Relaxed surfaces of Cr2Se2S (P21/m)

Miller indices refer to the conventional cell with roughly a = 6.1 Å, b = 3.6 Å, c = 9.1 Å, beta = 103.8°. A slab's termination, or an adsorbate's site, needn't be the most stable one. Unless it was free, the lattice is the bulk crystal's, which may come from another functional.

A (10-1) slab (16 Cr, 8 S and 16 Se atoms), relaxed in r2SCAN+rVV10:
40
Lattice="3.5554 0 0 0 19.2746 0 0 0 23.3294" pbc="T T F"
Se 0.889 7.019 7.132
Se 0.889 16.656 7.132
Se 2.667 0.632 7.482
Se 2.667 10.269 7.482
Cr 2.667 5.332 7.782
Cr 2.667 14.969 7.782
S 0.889 3.767 7.885
S 0.889 13.405 7.885
Cr 2.667 8.152 8.78
Cr 2.667 17.79 8.78
Cr 0.889 1.535 8.915
Cr 0.889 11.172 8.915
S 2.667 5.975 9.968
S 2.667 15.612 9.968
Cr 0.889 4.412 10.189
Se 0.889 9.068 10.203
Cr 0.889 14.05 10.189
Se 0.889 18.705 10.203
Se 2.667 2.583 10.598
Se 2.667 12.221 10.598
Se 0.889 4.55 12.732
Se 0.889 14.187 12.732
Cr 2.667 2.721 13.14
Se 2.667 7.702 13.127
Cr 2.667 12.358 13.14
Se 2.667 17.339 13.127
S 0.889 1.158 13.361
S 0.889 10.795 13.361
Cr 2.667 5.598 14.415
Cr 2.667 15.236 14.415
Cr 0.889 8.618 14.549
Cr 0.889 18.255 14.549
S 2.667 3.366 15.444
S 2.667 13.003 15.444
Cr 0.889 1.801 15.548
Cr 0.889 11.438 15.548
Se 0.889 6.501 15.847
Se 0.889 16.138 15.847
Se 2.667 0.114 16.197
Se 2.667 9.751 16.197
